Relaxed surfaces of HfTi2CN2 (Immm)

Miller indices refer to the conventional cell with roughly a = 3.1 Å, b = 9.2 Å, c = 4.4 Å. A slab's termination, or an adsorbate's site, needn't be the most stable one. Unless it was free, the lattice is the bulk crystal's, which may come from another functional.

A (001) slab (4 C, 4 Hf, 8 N and 8 Ti atoms), relaxed in RPBE:
24
Lattice="3.1178 0 0 0 9.3211 0 0 0 21.6952" pbc="T T F"
C 0 0 7.48
N 0 3.082 7.497
N 0 6.239 7.497
Hf 1.559 4.661 7.562
Ti 1.559 1.507 7.68
Ti 1.559 7.814 7.68
N 1.559 1.588 9.705
C 1.559 4.661 9.681
N 1.559 7.733 9.705
Hf 0 0 9.783
Ti 0 3.137 9.785
Ti 0 6.184 9.785
Ti 1.559 1.524 11.91
Hf 1.559 4.661 11.912
Ti 1.559 7.797 11.91
C 0 0 12.015
N 0 3.072 11.99
N 0 6.249 11.99
Ti 0 3.153 14.016
Ti 0 6.168 14.016
Hf 0 0 14.134
N 1.559 1.579 14.199
C 1.559 4.661 14.215
N 1.559 7.742 14.199

A (001) slab with H added as an adsorbate (8 C, 1 H, 8 Hf, 16 N and 16 Ti atoms), relaxed in RPBE with the first 24 atoms held:
49
Lattice="6.2355 0 0 0 9.3211 0 0 0 21.6952" pbc="T T F"
C 0 0 6.23
C 3.118 0 6.23
N 0 3.082 6.247
N 3.118 3.082 6.247
N 0 6.239 6.247
N 3.118 6.239 6.247
Hf 1.559 4.661 6.312
Hf 4.677 4.661 6.312
Ti 1.559 1.507 6.43
Ti 4.677 1.507 6.43
Ti 1.559 7.814 6.43
Ti 4.677 7.814 6.43
C 1.559 4.661 8.431
C 4.677 4.661 8.431
Hf 0 0 8.533
Hf 3.118 0 8.533
N 1.559 1.588 8.455
N 4.677 1.588 8.455
Ti 0 3.137 8.535
Ti 3.118 3.137 8.535
Ti 0 6.184 8.535
Ti 3.118 6.184 8.535
N 1.559 7.733 8.455
N 4.677 7.733 8.455
Ti 1.559 1.52 10.645
Ti 4.677 1.524 10.644
Hf 4.677 4.661 10.642
Ti 1.559 7.801 10.644
Ti 4.677 7.796 10.645
N 0 3.07 10.718
N 3.117 3.07 10.719
Hf 1.559 4.66 10.683
N 0.001 6.25 10.718
N 3.116 6.251 10.718
C 0.002 -0.001 10.758
C 3.116 -0.001 10.758
Ti 3.175 3.107 12.723
Ti 6.176 3.11 12.724
Ti 3.175 6.214 12.723
Ti 6.177 6.211 12.725
Hf 0.007 0 12.876
Hf 3.109 0 12.876
C 4.675 4.661 12.946
N 1.558 7.752 12.949
N 1.558 1.57 12.951
N 4.676 1.59 12.961
C 1.556 4.661 13.026
N 4.676 7.729 12.963
H 1.595 4.627 14.143

A (001) slab with H added as an adsorbate (8 C, 1 H, 8 Hf, 16 N and 16 Ti atoms), relaxed in RPBE with the first 24 atoms held:
49
Lattice="6.2355 0 0 0 9.3211 0 0 0 21.6952" pbc="T T F"
C 0 0 6.23
C 3.118 0 6.23
N 0 3.082 6.247
N 3.118 3.082 6.247
N 0 6.239 6.247
N 3.118 6.239 6.247
Hf 1.559 4.661 6.312
Hf 4.677 4.661 6.312
Ti 1.559 1.507 6.43
Ti 4.677 1.507 6.43
Ti 1.559 7.814 6.43
Ti 4.677 7.814 6.43
C 1.559 4.661 8.431
C 4.677 4.661 8.431
Hf 0 0 8.533
Hf 3.118 0 8.533
N 1.559 1.588 8.455
N 4.677 1.588 8.455
Ti 0 3.137 8.535
Ti 3.118 3.137 8.535
Ti 0 6.184 8.535
Ti 3.118 6.184 8.535
N 1.559 7.733 8.455
N 4.677 7.733 8.455
Ti 1.533 1.502 10.688
Ti 4.703 1.502 10.688
N 0 3.068 10.746
N 3.118 3.075 10.74
Hf 1.555 4.661 10.659
Hf 4.68 4.661 10.659
N 3.118 6.246 10.74
N 0 6.253 10.746
Ti 1.533 7.82 10.688
Ti 4.703 7.82 10.688
C 0 0 10.777
C 3.118 0 10.775
Ti 0 3.148 12.775
Ti 3.118 3.146 12.757
Ti 0 6.172 12.775
Ti 3.118 6.176 12.757
Hf 3.118 0 12.899
N 1.568 1.595 12.906
N 4.667 1.595 12.906
N 1.569 7.726 12.906
N 4.667 7.726 12.906
C 1.559 4.661 12.954
C 4.676 4.661 12.954
Hf 0 0 13.091
H 0 9.32 15.022

A (001) slab with H added as an adsorbate (8 C, 1 H, 8 Hf, 16 N and 16 Ti atoms), relaxed in RPBE with the first 24 atoms held:
49
Lattice="6.2355 0 0 0 9.3211 0 0 0 21.6952" pbc="T T F"
C 0 0 6.23
C 3.118 0 6.23
N 0 3.082 6.247
N 3.118 3.082 6.247
N 0 6.239 6.247
N 3.118 6.239 6.247
Hf 1.559 4.661 6.312
Hf 4.677 4.661 6.312
Ti 1.559 1.507 6.43
Ti 4.677 1.507 6.43
Ti 1.559 7.814 6.43
Ti 4.677 7.814 6.43
C 1.559 4.661 8.431
C 4.677 4.661 8.431
Hf 0 0 8.533
Hf 3.118 0 8.533
N 1.559 1.588 8.455
N 4.677 1.588 8.455
Ti 0 3.137 8.535
Ti 3.118 3.137 8.535
Ti 0 6.184 8.535
Ti 3.118 6.184 8.535
N 1.559 7.733 8.455
N 4.677 7.733 8.455
Ti 1.559 1.5 10.673
Ti 4.677 1.51 10.713
N 0.001 3.072 10.735
N 3.117 3.072 10.735
Hf 1.559 4.661 10.654
Hf 4.677 4.661 10.65
N 0.001 6.249 10.735
N 3.117 6.249 10.735
Ti 1.559 7.821 10.673
Ti 4.677 7.811 10.713
C 0.002 0 10.805
C 3.116 0 10.805
N 4.677 1.666 12.786
Ti 3.119 3.152 12.754
Ti 6.235 3.152 12.754
Ti 3.119 6.169 12.754
Ti 6.235 6.169 12.754
N 4.677 7.655 12.786
C 1.559 4.661 12.946
Hf 3.154 0 13.01
Hf 6.199 0 13.01
N 1.559 1.571 12.987
C 4.677 4.661 12.953
N 1.559 7.75 12.987
H 4.677 0 14.559
